Relaxed point defects in LiSiSe2 (P-1)

Each is one defect in a periodic cell, named by the atoms that it adds and removes. Nearby atoms may have rearranged, and its site needn't be the most stable one. Unless it was free, the lattice is the bulk crystal's, which may come from another functional.

Li in place of one Si atom (Li13Se24Si11, charge +1), loosely relaxed in r2SCAN:
48
Lattice="-8.5977 6.5188 -0.0192 -2.7082 -8.4685 -6.4132 -8.1143 -5.5362 6.1147" pbc="T T T"
Se -5.343 -7.603 -4.918
Se -11.923 -4.284 -4.827
Se -7.101 -4.241 -4.777
Li -4.649 -5.021 -4.233
Li -9.502 -4.69 -4.173
Li -8.105 -10.466 -2.469
Li -8.835 -0.691 -2.366
Li -11.995 -4.055 -2.159
Se -6.477 -1.504 -2.184
Li -7.107 -3.924 -2.1
Li -2.461 -3.549 -1.947
Se -10.293 -11.574 -1.756
Se -14.374 -4.969 -1.849
Se -12.22 -8.143 -1.691
Se -7.599 -7.985 -1.593
Se -9.522 -4.679 -1.606
Se -4.723 -4.694 -1.626
Se -2.4 -0.894 -1.461
Se -8.727 1.659 -1.539
Se -11.25 -1.373 -1.297
Si -13.779 -6.757 -0.654
Si -18.537 -6.903 -0.612
Si -9.055 -6.54 -0.488
Si -12.895 0.063 -0.41
Si -3.972 0.521 -0.422
Si -5.951 -0.824 -0.169
Si -15.652 -7.987 0.109
Si -10.951 -7.721 0.234
Si -6.241 -7.64 0.286
Si -1.102 -0.504 0.428
Se -8.17 0.535 0.482
Li -16.755 -3.854 0.607
Si -10.151 -0.876 0.691
Se -17.089 -6.462 1.171
Se -12.458 -6.268 1.196
Se -7.702 -6.197 1.375
Se -10.42 -9.461 1.53
Se -14.513 -2.938 1.482
Se -5.493 -2.279 1.455
Se -11.733 0.541 1.563
Se -9.712 -2.643 1.873
Li -11.604 3.304 1.911
Li -12.079 -3.698 1.956
Li -7.432 -3.689 2.072
Li -14.77 -2.476 4.026
Li -10.025 -2.263 4.442
Se -12.381 -3.189 4.489
Se -14.382 0.107 4.718

Li in place of one Si atom (Li13Se24Si11, charge -1), relaxed in r2SCAN:
48
Lattice="-8.5977 6.5188 -0.0192 -2.7082 -8.4685 -6.4132 -8.1143 -5.5362 6.1147" pbc="T T T"
Se -11.81 -4.317 -4.928
Se -5.246 -7.591 -4.814
Li -9.389 -5.219 -4.628
Se -7.099 -4.018 -4.629
Li -4.658 -4.999 -4.231
Li -8.147 -10.54 -2.459
Li -12.049 -4.141 -2.387
Li -6.787 1.319 -2.077
Li -7.107 -3.783 -1.999
Se -14.395 -4.959 -1.873
Se -9.529 -4.831 -1.882
Li -2.523 -3.624 -1.898
Se -6.595 -1.28 -1.773
Se -12.024 -1.676 -1.664
Li -9.372 -1.555 -1.704
Se -12.365 -8.169 -1.603
Se -4.779 -4.704 -1.64
Se -7.588 -8.065 -1.406
Se -2.375 -0.892 -1.392
Se -9.324 1.07 -1.405
Si -18.533 -6.799 -0.599
Si -13.832 -6.678 -0.589
Si -9.099 -6.534 -0.521
Si -12.862 0.01 -0.461
Si -3.894 0.526 -0.285
Si -15.732 -7.82 0.206
Si -11.019 -7.658 0.239
Si -5.827 -0.746 0.264
Si -6.239 -7.492 0.448
Si -1.044 -0.47 0.46
Li -11.955 -2.926 0.616
Si -9.377 0.076 0.618
Li -16.677 -3.574 0.691
Se -9.45 -2.185 0.991
Se -17.164 -6.262 1.229
Se -12.427 -6.073 1.168
Se -7.839 -6.049 1.38
Se -5.231 -2.498 1.527
Se -11.521 0.619 1.465
Se -10.459 -9.368 1.55
Se -7.299 0.619 1.615
Se -14.387 -2.75 1.668
Li -11.469 3.203 1.896
Li -7.471 -3.468 1.981
Li -10.178 -2.332 3.903
Se -12.51 -3.261 4.59
Se -7.725 -3.058 4.585
Se -14.404 0.145 4.824

Li in place of one Si atom (Li13Se24Si11, charge -3), relaxed in r2SCAN:
48
Lattice="-8.5977 6.5188 -0.0192 -2.7082 -8.4685 -6.4132 -8.1143 -5.5362 6.1147" pbc="T T T"
Se -5.122 -7.629 -4.91
Se -11.738 -4.241 -4.708
Se -7.112 -4.071 -4.674
Li -9.362 -5.399 -4.509
Li -4.782 -5.085 -4.298
Li -8.125 -10.582 -2.476
Li -2.649 -3.577 -2.194
Li -12.027 -3.884 -2.147
Li -7.234 -3.592 -2.052
Se -14.332 -5.012 -1.984
Se -9.573 -4.846 -1.882
Se -12.401 -8.171 -1.797
Se -7.609 -8.073 -1.711
Se -4.925 -4.749 -1.743
Se -8.94 2.561 -1.671
Se -11.586 -1.4 -1.624
Se -6.722 -1.149 -1.646
Se -2.335 -0.983 -1.443
Si -18.491 -6.909 -0.683
Si -13.831 -6.718 -0.678
Si -9.103 -6.635 -0.677
Si -13.003 -0.011 -0.519
Li -8.157 0.623 -0.532
Si -3.823 0.435 -0.34
Si -11.033 -7.78 0.05
Si -15.7 -7.87 0.159
Si -6.325 -7.683 0.193
Si -10.053 -0.868 0.288
Si -5.728 -0.746 0.34
Si -0.969 -0.605 0.396
Se -12.432 -6.273 1.127
Se -17.18 -6.408 1.177
Se -7.839 -6.243 1.243
Se -10.652 -9.574 1.279
Se -14.515 -2.979 1.384
Se -11.872 0.386 1.438
Se -9.873 -2.828 1.504
Se -5.104 -2.614 1.463
Se -6.935 0.554 1.73
Li -7.462 -3.556 1.83
Li -11.312 2.951 1.754
Li -12.147 -3.662 2.016
Li -16.882 -3.602 2.116
Li -14.769 -2.439 3.952
Li -10.045 -2.379 4.005
Se -7.667 -3.233 4.444
Se -12.358 -3.252 4.577
Se -14.274 0.139 4.69

Li in place of one Si atom (Li13Se24Si11, charge -2, atomic moments summing to 0.5 μB), relaxed in r2SCAN:
48
Lattice="-8.5977 6.5188 -0.0192 -2.7082 -8.4685 -6.4132 -8.1143 -5.5362 6.1147" pbc="T T T"
Se -5.15 -7.648 -4.94
Se -11.704 -4.216 -4.712
Se -7.119 -4.096 -4.72
Li -9.364 -5.398 -4.485
Li -4.786 -5.09 -4.38
Li -8.115 -10.601 -2.443
Li -2.652 -3.562 -2.265
Li -11.989 -3.931 -2.154
Li -7.251 -3.647 -2.11
Se -14.313 -4.979 -1.948
Se -9.569 -4.834 -1.855
Se -12.393 -8.144 -1.803
Se -4.909 -4.737 -1.798
Se -7.598 -8.058 -1.698
Se -8.974 2.532 -1.677
Se -11.498 -1.367 -1.61
Se -6.956 -1.207 -1.519
Se -2.359 -1.016 -1.447
Si -18.496 -6.908 -0.712
Si -13.832 -6.713 -0.666
Si -9.099 -6.629 -0.659
Si -12.997 0.039 -0.554
Li -8.124 0.714 -0.463
Si -3.86 0.397 -0.36
Si -15.71 -7.875 0.137
Si -11.03 -7.784 0.058
Si -6.306 -7.668 0.193
Si -10.191 -0.969 0.319
Si -5.78 -0.775 0.366
Si -0.972 -0.607 0.37
Se -10.634 -9.602 1.24
Se -17.19 -6.415 1.156
Se -12.444 -6.309 1.166
Se -7.812 -6.235 1.25
Se -14.468 -2.93 1.406
Se -11.761 0.45 1.373
Se -5.08 -2.62 1.478
Se -9.813 -2.789 1.554
Li -7.38 -3.603 1.837
Se -6.988 0.54 1.752
Li -11.268 3.078 1.79
Li -12.123 -3.725 1.993
Li -16.861 -3.592 2.092
Li -14.793 -2.417 3.992
Li -10.063 -2.332 4.118
Se -7.683 -3.235 4.416
Se -12.385 -3.308 4.531
Se -14.268 0.156 4.649

Li in place of one Se atom (Li13Se23Si12, charge +1), relaxed in r2SCAN:
48
Lattice="-8.5977 6.5188 -0.0192 -2.7082 -8.4685 -6.4132 -8.1143 -5.5362 6.1147" pbc="T T T"
Se -5.048 -7.867 -4.857
Li -4.603 -5.301 -4.553
Se -6.891 -3.977 -4.59
Li -9.081 -5.379 -4.359
Li -4.152 -2.784 -3.046
Li -7.995 -10.715 -2.589
Li -11.862 -3.949 -2.13
Se -5.127 -4.944 -1.96
Se -9.531 -4.89 -1.865
Li -7.343 -3.667 -1.942
Se -12.295 -8.065 -1.675
Se -14.238 -4.781 -1.667
Se -11.462 -1.334 -1.627
Se -6.821 -1.09 -1.63
Se -2.23 -1.058 -1.556
Se -7.632 -8.193 -1.414
Si -18.397 -6.934 -0.679
Si -13.771 -6.663 -0.565
Si -12.988 0.041 -0.563
Si -8.263 0.528 -0.57
Si -9.054 -6.582 -0.52
Li -10.261 2.587 -0.514
Si -3.674 0.35 -0.356
Si -15.638 -7.863 0.192
Si -10.964 -7.716 0.216
Si -10.057 -0.845 0.203
Si -5.592 -0.822 0.307
Si -0.874 -0.688 0.313
Si -6.262 -7.618 0.411
Li -16.785 -3.745 0.568
Se -11.54 0.781 1.109
Se -17.159 -6.445 1.227
Se -12.41 -6.232 1.301
Se -7.752 -6.09 1.335
Se -5.102 -2.737 1.336
Se -8.97 3.924 1.362
Se -10.521 -9.445 1.545
Se -9.815 -2.609 1.547
Se -7.003 0.553 1.496
Se -14.58 -2.852 1.734
Li -12.133 -3.585 2.019
Li -7.47 -3.502 1.964
Li -11.348 3.292 2.238
Li -9.964 -2.219 4.107
Li -14.756 -2.671 4.319
Se -7.553 -3.144 4.589
Se -12.238 -3.306 4.674
Se -14.192 0.079 4.712

Li in place of one Se atom (Li13Se23Si12, charge -1), relaxed in r2SCAN:
48
Lattice="-8.5977 6.5188 -0.0192 -2.7082 -8.4685 -6.4132 -8.1143 -5.5362 6.1147" pbc="T T T"
Se -5.246 -7.621 -5.036
Se -6.958 -4.306 -4.898
Se -11.57 -3.988 -4.721
Li -9.268 -5.246 -4.588
Li -4.625 -5.103 -4.487
Li -10.03 -1.747 -4.096
Li -7.271 -3.963 -2.401
Li -8.097 -10.672 -2.327
Li -2.609 -3.59 -2.21
Li -12.017 -4.035 -2.081
Se -9.618 -4.893 -1.953
Se -4.867 -4.682 -1.87
Se -14.315 -4.986 -1.775
Se -8.822 1.996 -1.753
Se -12.437 -8.185 -1.655
Se -7.608 -8.049 -1.697
Se -11.551 -1.409 -1.645
Se -6.942 -1.291 -1.594
Se -2.306 -1.037 -1.587
Si -9.124 -6.626 -0.656
Si -13.011 0.121 -0.598
Si -13.935 -6.788 -0.462
Si -8.352 0.207 -0.527
Si -3.778 0.382 -0.525
Si -18.508 -6.507 -0.441
Si -11.021 -7.783 0.129
Si -6.314 -7.576 0.179
Si -10.242 -0.944 0.246
Si -0.91 -0.409 0.246
Si -5.603 -0.844 0.268
Si -15.823 -7.747 0.611
Se -7.812 -6.142 1.213
Se -10.44 -9.553 1.349
Se -12.401 -6.351 1.303
Se -11.689 0.55 1.273
Se -7.069 0.599 1.372
Se -14.407 -2.732 1.514
Se -9.792 -2.695 1.499
Se -5.058 -2.603 1.5
Li -16.662 -3.901 1.767
Li -12.062 -3.8 1.823
Li -7.392 -3.576 1.922
Li -11.187 3.265 2.048
Li -10.137 -2.264 4.134
Li -14.714 -2.147 4.123
Se -12.437 -3.411 4.338
Se -7.745 -3.041 4.38
Se -14.332 0.395 4.989

Si in place of one Li atom (Li11Se24Si13, charge +1), relaxed in r2SCAN:
48
Lattice="-8.5977 6.5188 -0.0192 -2.7082 -8.4685 -6.4132 -8.1143 -5.5362 6.1147" pbc="T T T"
Se -7.108 -4.217 -5.097
Se -5.175 -7.681 -5.038
Se -11.733 -4.325 -4.92
Li -9.377 -5.246 -4.578
Li -4.682 -5.032 -4.399
Li -7.282 -3.957 -2.437
Li -11.876 -3.9 -2.348
Li -8.064 -10.67 -2.23
Li -2.561 -3.611 -2.077
Se -8.776 1.676 -1.968
Se -9.57 -4.864 -1.937
Se -4.916 -4.612 -1.802
Se -12.322 -8.07 -1.725
Se -14.173 -4.724 -1.634
Se -2.18 -1.022 -1.595
Se -6.937 -1.482 -1.487
Se -11.72 -1.344 -1.489
Se -7.585 -8.022 -1.405
Si -18.476 -6.74 -0.712
Si -13.76 -6.646 -0.588
Si -9.147 -6.528 -0.543
Si -8.361 0.022 -0.508
Si -3.767 0.202 -0.456
Si -13.071 0.23 -0.449
Si -15.691 -7.817 0.008
Si -11.019 -7.741 0.199
Si -5.615 -0.988 0.349
Si -10.328 -0.938 0.319
Si -0.891 -0.572 0.303
Si -6.382 -7.35 0.462
Se -17.174 -6.512 1.23
Se -7.047 0.568 1.33
Se -11.638 0.683 1.32
Se -10.482 -9.491 1.445
Se -12.512 -6.408 1.36
Se -7.95 -5.977 1.397
Li -16.678 -3.898 1.371
Li -12.159 -3.813 1.484
Se -9.911 -2.678 1.612
Se -5.141 -2.686 1.675
Se -14.454 -2.592 1.803
Li -7.533 -3.442 2.068
Li -11.32 3.26 2.164
Se -12.539 -3.729 4.206
Li -10.288 -2.203 4.179
Si -14.755 -2.485 4.355
Se -14.188 0.635 4.421
Se -7.79 -2.963 4.636

Si in place of one Li atom (Li11Se24Si13, charge +3), relaxed in r2SCAN:
48
Lattice="-8.5977 6.5188 -0.0192 -2.7082 -8.4685 -6.4132 -8.1143 -5.5362 6.1147" pbc="T T T"
Se -5.103 -7.589 -4.978
Se -7.147 -4.464 -4.951
Se -11.883 -4.4 -4.874
Li -9.502 -5.184 -4.26
Li -4.693 -4.996 -4.258
Li -12.031 -3.868 -2.303
Li -7.376 -3.843 -2.302
Li -2.77 -3.351 -2.33
Li -8.087 -10.617 -2.202
Se -12.24 -8.119 -1.776
Se -8.459 2.191 -1.762
Se -9.671 -4.746 -1.689
Se -4.978 -4.441 -1.72
Se -14.295 -4.893 -1.556
Se -11.642 -1.154 -1.593
Se -2.388 -0.868 -1.557
Se -7.613 -7.942 -1.526
Se -6.911 -1.204 -1.438
Si -18.558 -7.04 -0.75
Si -13.777 -6.843 -0.617
Si -9.178 -6.543 -0.492
Si -13.05 0.332 -0.497
Si -8.273 0.297 -0.38
Si -3.835 0.386 -0.288
Si -15.635 -8.156 0.031
Si -11.008 -7.836 0.197
Si -6.376 -7.303 0.305
Si -10.316 -0.747 0.267
Si -1.037 -0.668 0.346
Si -5.674 -0.806 0.485
Se -17.151 -6.746 1.071
Li -11.939 -3.935 1.335
Se -10.462 -9.652 1.355
Se -12.57 -6.558 1.362
Li -16.668 -4.046 1.433
Se -11.73 0.692 1.373
Se -7.931 -6.099 1.46
Se -9.811 -2.512 1.513
Se -14.374 -2.669 1.581
Se -7.109 0.658 1.562
Se -5.137 -2.557 1.681
Li -7.473 -3.52 1.752
Li -11.409 3.187 2.223
Si -14.5 -2.439 3.91
Li -9.99 -2.163 4.067
Se -12.468 -3.514 4.206
Se -7.623 -3.336 4.439
Se -14.255 -0.079 4.421

Si in place of one Li atom (Li11Se24Si13, charge +2, atomic moments summing to 0.6 μB), relaxed in r2SCAN:
48
Lattice="-8.5977 6.5188 -0.0192 -2.7082 -8.4685 -6.4132 -8.1143 -5.5362 6.1147" pbc="T T T"
Se -5.173 -7.616 -4.998
Se -7.136 -4.335 -5.03
Se -11.799 -4.347 -4.92
Li -9.437 -5.234 -4.383
Li -4.691 -4.997 -4.328
Li -11.953 -3.881 -2.358
Li -7.31 -3.919 -2.368
Li -8.051 -10.618 -2.276
Li -2.602 -3.474 -2.15
Se -8.625 1.891 -1.886
Se -9.622 -4.782 -1.79
Se -4.909 -4.522 -1.759
Se -12.308 -8.11 -1.729
Se -14.233 -4.8 -1.593
Se -2.243 -0.921 -1.578
Se -7.611 -7.97 -1.47
Se -6.93 -1.362 -1.474
Se -11.68 -1.27 -1.525
Si -18.501 -6.839 -0.685
Si -13.791 -6.742 -0.589
Si -9.176 -6.529 -0.506
Si -13.049 0.28 -0.468
Si -8.313 0.143 -0.439
Si -3.801 0.278 -0.38
Si -15.698 -7.967 0.043
Si -11.029 -7.781 0.207
Si -10.316 -0.86 0.309
Si -0.956 -0.574 0.344
Si -6.378 -7.324 0.371
Si -5.639 -0.928 0.398
Se -17.156 -6.584 1.211
Li -16.698 -3.97 1.268
Li -12.055 -3.872 1.26
Se -10.47 -9.544 1.431
Se -12.552 -6.465 1.365
Se -7.944 -6.057 1.442
Se -7.054 0.594 1.442
Se -11.683 0.673 1.365
Se -14.424 -2.668 1.638
Se -5.139 -2.671 1.641
Se -9.877 -2.614 1.584
Li -7.512 -3.488 1.995
Li -11.35 3.224 2.181
Si -14.608 -2.506 4.052
Se -12.494 -3.668 4.166
Li -10.156 -2.198 4.154
Se -14.288 0.292 4.487
Se -7.689 -3.069 4.604

Si in place of one Se atom (Li12Se23Si13, charge +2), relaxed in r2SCAN:
48
Lattice="-8.5977 6.5188 -0.0192 -2.7082 -8.4685 -6.4132 -8.1143 -5.5362 6.1147" pbc="T T T"
Se -5.038 -7.806 -4.921
Se -11.213 -3.997 -4.839
Se -7.545 -3.311 -4.749
Li -8.996 -5.494 -4.489
Si -9.617 -2.12 -4.489
Li -4.51 -5.324 -4.245
Li -7.884 -10.546 -2.522
Se -14.089 -4.804 -2.315
Se -9.383 -4.795 -1.995
Li -2.814 -3.601 -2.033
Se -12.37 -8.155 -1.847
Se -5.053 -4.806 -1.818
Se -7.67 -8.062 -1.682
Li -11.778 -3.99 -1.723
Se -10.08 -11.395 -1.584
Se -11.547 -1.38 -1.587
Se -6.967 -1.109 -1.615
Se -2.214 -1.005 -1.554
Se -8.959 2.141 -1.426
Si -13.847 -6.565 -1.015
Si -18.26 -6.911 -0.848
Si -9.14 -6.578 -0.692
Li -7.241 -3.824 -0.726
Si -15.902 -7.703 -0.555
Si -13.082 0 -0.533
Si -8.404 0.248 -0.397
Si -3.703 0.387 -0.381
Si -11.125 -7.637 0.064
Si -6.387 -7.686 0.215
Si -0.807 -0.506 0.2
Si -10.266 -0.983 0.32
Si -5.634 -0.817 0.267
Se -12.66 -6.129 0.926
Se -7.824 -6.113 1.178
Se -5.219 -2.728 1.322
Se -14.609 -2.984 1.426
Se -11.792 0.406 1.385
Se -10.707 -9.287 1.488
Se -9.786 -2.841 1.463
Se -7.058 0.529 1.504
Li -11.333 2.991 1.635
Li -12.184 -3.595 2.067
Li -16.982 -3.447 2.068
Li -7.436 -3.526 2.341
Li -14.698 -2.628 4.043
Li -9.887 -2.362 4.086
Se -14.466 0.068 4.091
Se -12.259 -3.221 4.718

Si in place of one Se atom (Li12Se23Si13, charge +1, atomic moments summing to 0.4 μB), relaxed in r2SCAN:
48
Lattice="-8.5977 6.5188 -0.0192 -2.7082 -8.4685 -6.4132 -8.1143 -5.5362 6.1147" pbc="T T T"
Se -5.055 -7.824 -4.968
Se -11.321 -4.061 -4.889
Se -7.614 -3.248 -4.782
Li -9.077 -5.399 -4.586
Si -9.748 -2.19 -4.425
Li -4.578 -5.326 -4.289
Li -7.868 -10.646 -2.403
Se -14.017 -4.813 -2.323
Li -2.833 -3.6 -2.052
Se -9.358 -4.831 -2.008
Se -12.229 -8.182 -1.891
Se -5.065 -4.811 -1.815
Se -7.623 -8.096 -1.663
Li -11.731 -3.993 -1.719
Se -11.56 -1.368 -1.575
Se -6.977 -1.137 -1.6
Se -2.339 -1.025 -1.62
Se -10.132 -11.421 -1.547
Se -8.97 2.114 -1.494
Si -13.753 -6.617 -1.065
Si -18.221 -6.912 -0.718
Si -9.098 -6.602 -0.691
Li -7.235 -3.826 -0.728
Si -15.871 -7.485 -0.531
Si -13.082 0.012 -0.51
Si -8.409 0.252 -0.415
Si -3.738 0.383 -0.401
Si -11.062 -7.673 0.058
Si -0.823 -0.525 0.099
Si -6.367 -7.689 0.245
Si -10.27 -0.964 0.325
Si -5.654 -0.809 0.284
Se -12.579 -6.139 0.889
Se -7.807 -6.113 1.188
Se -5.236 -2.71 1.366
Se -11.772 0.461 1.383
Se -10.698 -9.327 1.498
Se -14.591 -2.985 1.454
Se -9.793 -2.815 1.48
Se -7.073 0.58 1.479
Li -11.298 3.083 1.623
Li -16.972 -3.584 2.018
Li -12.172 -3.629 2.103
Li -7.439 -3.566 2.409
Li -14.713 -2.503 4.052
Li -9.889 -2.355 4.127
Se -14.428 0.121 4.142
Se -12.288 -3.21 4.717

Se in place of one Li atom (Li11Se25Si12, charge +1), relaxed in r2SCAN:
48
Lattice="-8.5977 6.5188 -0.0192 -2.7082 -8.4685 -6.4132 -8.1143 -5.5362 6.1147" pbc="T T T"
Se -5 -7.794 -4.871
Li -9.177 -5.192 -4.617
Se -6.958 -3.938 -4.635
Li -4.674 -5.148 -4.483
Li -7.888 -10.731 -2.639
Li -11.812 -4.035 -2.416
Li -7.241 -3.706 -2.049
Li -2.962 -3.416 -2.011
Se -9.476 -4.851 -1.913
Se -9.346 1.562 -1.89
Se -10.175 -11.492 -1.798
Se -5.021 -4.956 -1.831
Se -14.18 -4.659 -1.678
Se -6.814 -1.108 -1.659
Se -12.334 -7.971 -1.644
Se -11.568 -1.503 -1.526
Se -7.79 -8.192 -1.428
Si -18.358 -6.866 -0.69
Si -13.778 -6.536 -0.526
Si -9.159 -6.519 -0.51
Si -13.051 -0.076 -0.482
Si -8.371 0.054 -0.44
Si -3.599 0.497 -0.394
Si -15.63 -7.762 0.198
Si -5.503 -0.732 0.244
Li -8.555 -10.348 0.317
Si -11.071 -7.612 0.285
Si -0.839 -0.623 0.281
Si -6.435 -7.634 0.36
Si -10.27 -1.094 0.354
Se -17.185 -6.4 1.258
Se -5.069 -2.651 1.298
Se -8.939 3.997 1.32
Se -12.506 -6.183 1.385
Se -7.804 -6.095 1.355
Se -11.729 0.412 1.374
Se -7.048 0.635 1.361
Se -10.576 -9.377 1.53
Se -9.817 -2.834 1.628
Se -14.799 -2.996 1.733
Li -7.389 -3.493 1.992
Li -11.287 3.189 2.011
Li -12.16 -3.672 2.271
Se -15.751 -2.401 3.891
Li -9.924 -2.212 4.184
Se -10.292 -6.432 4.503
Se -14.094 0.283 4.651
Se -12.215 -3.146 4.754

Se in place of one Li atom (Li11Se25Si12, charge -1), loosely relaxed in r2SCAN:
48
Lattice="-8.5977 6.5188 -0.0192 -2.7082 -8.4685 -6.4132 -8.1143 -5.5362 6.1147" pbc="T T T"
Se -4.82 -7.677 -5.004
Se -7.177 -4.042 -4.764
Se -11.661 -4.419 -4.725
Li -4.837 -5.198 -4.416
Li -8.102 -10.609 -2.243
Li -11.991 -3.83 -2.187
Li -7.441 -3.748 -2.186
Li -2.893 -3.549 -2.188
Se -14.268 -4.903 -1.875
Se -9.667 -4.839 -1.797
Se -5.069 -4.708 -1.796
Se -7.697 -8.026 -1.661
Se -9.14 1.868 -1.703
Se -12.39 -8.117 -1.63
Se -11.517 -1.279 -1.624
Se -2.273 -1.124 -1.592
Se -6.854 -1.153 -1.512
Si -18.473 -6.866 -0.744
Si -9.14 -6.566 -0.559
Si -13.083 0.08 -0.563
Si -13.768 -6.598 -0.544
Si -8.335 0.193 -0.374
Si -3.502 0.413 -0.295
Si -9.044 5.271 -0.176
Si -15.67 -7.745 0.184
Si -11.021 -7.741 0.224
Si -6.336 -7.681 0.204
Si -10.285 -0.921 0.325
Si -5.466 -0.743 0.367
Li -6.607 3.234 0.862
Se -17.289 -6.43 1.216
Se -12.435 -6.261 1.329
Se -7.784 -6.206 1.299
Se -11.775 0.548 1.319
Se -10.602 -9.561 1.415
Se -14.431 -2.926 1.376
Se -6.993 0.718 1.421
Se -9.824 -2.649 1.614
Se -5.137 -2.566 1.599
Li -16.761 -3.798 1.779
Li -7.44 -3.608 1.898
Li -11.305 3.168 1.943
Li -12.099 -3.698 2.07
Li -10.148 -2.289 4.275
Se -7.739 -3.158 4.482
Se -14.011 0.499 4.512
Se -12.356 -3.432 4.589
Se -15.698 -1.674 4.591

Se in place of one Li atom (Li11Se25Si12, charge +2, atomic moments summing to 0.6 μB), relaxed in r2SCAN:
48
Lattice="-8.5977 6.5188 -0.0192 -2.7082 -8.4685 -6.4132 -8.1143 -5.5362 6.1147" pbc="T T T"
Se -4.998 -7.782 -4.845
Li -9.189 -5.21 -4.576
Se -6.971 -3.939 -4.636
Li -4.64 -5.128 -4.488
Li -7.896 -10.727 -2.679
Li -11.817 -4.026 -2.404
Li -7.218 -3.703 -1.972
Li -2.983 -3.365 -2.022
Se -5.006 -4.952 -1.859
Se -9.468 -4.812 -1.886
Se -9.285 1.609 -1.865
Se -10.18 -11.476 -1.792
Se -14.199 -4.649 -1.668
Se -6.807 -1.09 -1.654
Se -12.347 -7.971 -1.646
Se -11.552 -1.487 -1.559
Se -7.806 -8.169 -1.479
Si -18.366 -6.841 -0.672
Si -13.778 -6.528 -0.532
Si -9.157 -6.508 -0.518
Si -13.045 -0.073 -0.512
Si -8.362 0.051 -0.414
Si -3.612 0.489 -0.342
Li -8.608 -10.372 0.246
Si -15.651 -7.754 0.204
Si -11.073 -7.616 0.277
Si -6.437 -7.647 0.304
Si -10.289 -1.103 0.345
Si -5.519 -0.753 0.269
Si -0.844 -0.618 0.3
Se -17.184 -6.391 1.277
Se -5.073 -2.691 1.268
Se -8.942 4.005 1.333
Se -12.509 -6.184 1.38
Se -7.802 -6.154 1.369
Se -11.744 0.402 1.364
Se -7.055 0.602 1.407
Se -10.547 -9.359 1.539
Se -14.8 -3.09 1.593
Se -9.848 -2.859 1.609
Li -7.399 -3.54 1.996
Li -11.282 3.174 2.006
Li -12.202 -3.611 2.31
Se -15.552 -2.555 3.837
Li -9.925 -2.201 4.141
Se -10.294 -6.377 4.508
Se -14.11 0.304 4.651
Se -12.255 -3.083 4.896

Se in place of one Li atom (Li11Se25Si12, charge -2, atomic moments summing to 0.6 μB), loosely relaxed in r2SCAN:
48
Lattice="-8.5977 6.5188 -0.0192 -2.7082 -8.4685 -6.4132 -8.1143 -5.5362 6.1147" pbc="T T T"
Se -11.602 -4.491 -4.9
Se -4.967 -7.603 -4.828
Se -7.169 -3.967 -4.832
Li -4.866 -5.116 -4.386
Li -11.883 -3.88 -2.418
Li -7.35 -3.825 -2.253
Li -8.065 -10.71 -2.175
Li -2.778 -3.56 -2.095
Se -14.155 -4.785 -1.874
Se -9.602 -4.815 -1.836
Se -4.991 -4.721 -1.754
Se -9.245 1.524 -1.838
Se -12.418 -8.057 -1.585
Se -7.704 -8.055 -1.64
Se -11.575 -1.438 -1.525
Se -6.82 -1.285 -1.462
Se -2.357 -1.053 -1.529
Si -18.441 -6.875 -0.74
Si -9.125 -6.541 -0.582
Si -13.727 -6.466 -0.495
Si -13.068 0.032 -0.538
Si -8.386 0.051 -0.426
Si -8.98 5.193 -0.353
Si -3.558 0.427 -0.155
Si -11.009 -7.678 0.238
Si -6.351 -7.683 0.221
Si -15.637 -7.596 0.211
Li -6.397 3.142 0.25
Si -10.296 -1.036 0.381
Si -5.506 -0.777 0.433
Se -17.325 -6.41 1.272
Se -7.78 -6.157 1.264
Se -11.752 0.505 1.334
Se -12.357 -6.155 1.351
Se -14.479 -2.939 1.394
Se -7.046 0.727 1.353
Se -10.615 -9.482 1.457
Se -9.875 -2.72 1.746
Se -5.152 -2.594 1.677
Li -16.805 -3.823 1.76
Li -7.471 -3.588 2.016
Li -11.278 3.203 1.951
Li -12.178 -3.629 2.18
Se -15.901 -1.566 4.266
Li -10.209 -2.284 4.393
Se -13.873 0.743 4.525
Se -7.779 -3.116 4.576
Se -12.451 -3.417 4.704

Se in place of one Si atom (Li12Se25Si11, charge +2), loosely relaxed in r2SCAN:
48
Lattice="-8.5977 6.5188 -0.0192 -2.7082 -8.4685 -6.4132 -8.1143 -5.5362 6.1147" pbc="T T T"
Se -5.135 -7.743 -4.958
Se -11.647 -4.263 -4.862
Se -7.029 -4.104 -4.73
Li -4.673 -5.157 -4.508
Li -9.198 -5.231 -4.226
Li -8.043 -10.559 -2.564
Li -3.208 -3.22 -2.371
Li -7.313 -3.74 -2.151
Li -11.992 -4.245 -2.1
Se -14.369 -4.954 -1.873
Se -5.072 -4.861 -1.864
Se -9.569 -4.793 -1.754
Se -6.813 -1.088 -1.844
Se -12.273 -8.081 -1.733
Se -11.965 -1.661 -1.55
Se -8.941 -0.122 -1.471
Se -7.729 -8.112 -1.432
Si -18.417 -6.861 -0.768
Si -13.838 -6.746 -0.664
Si -9.157 -6.548 -0.46
Si -13.198 0.01 -0.494
Si -3.676 0.501 -0.502
Se -8.386 1.882 -0.141
Si -15.698 -7.945 0.079
Si -10.488 -1.2 0.135
Si -11.053 -7.728 0.228
Si -5.631 -0.631 0.154
Si -0.892 -0.544 0.286
Si -6.437 -7.634 0.463
Li -16.816 -3.789 0.486
Se -17.138 -6.438 1.114
Se -11.63 0.49 1.168
Se -12.566 -6.302 1.257
Se -5.186 -2.448 1.339
Se -10.518 -9.502 1.467
Se -7.896 -6.141 1.453
Se -9.761 -2.75 1.468
Se -7.108 0.655 1.459
Se -14.665 -2.924 1.67
Li -12.179 -3.697 1.906
Li -7.374 -3.606 1.901
Li -11.346 3.254 1.951
Li -9.94 -2.173 4.064
Li -14.666 -2.48 4.208
Se -10.316 -6.455 4.501
Se -12.223 -3.192 4.491
Se -7.561 -3.089 4.478
Se -14.284 0.118 4.591
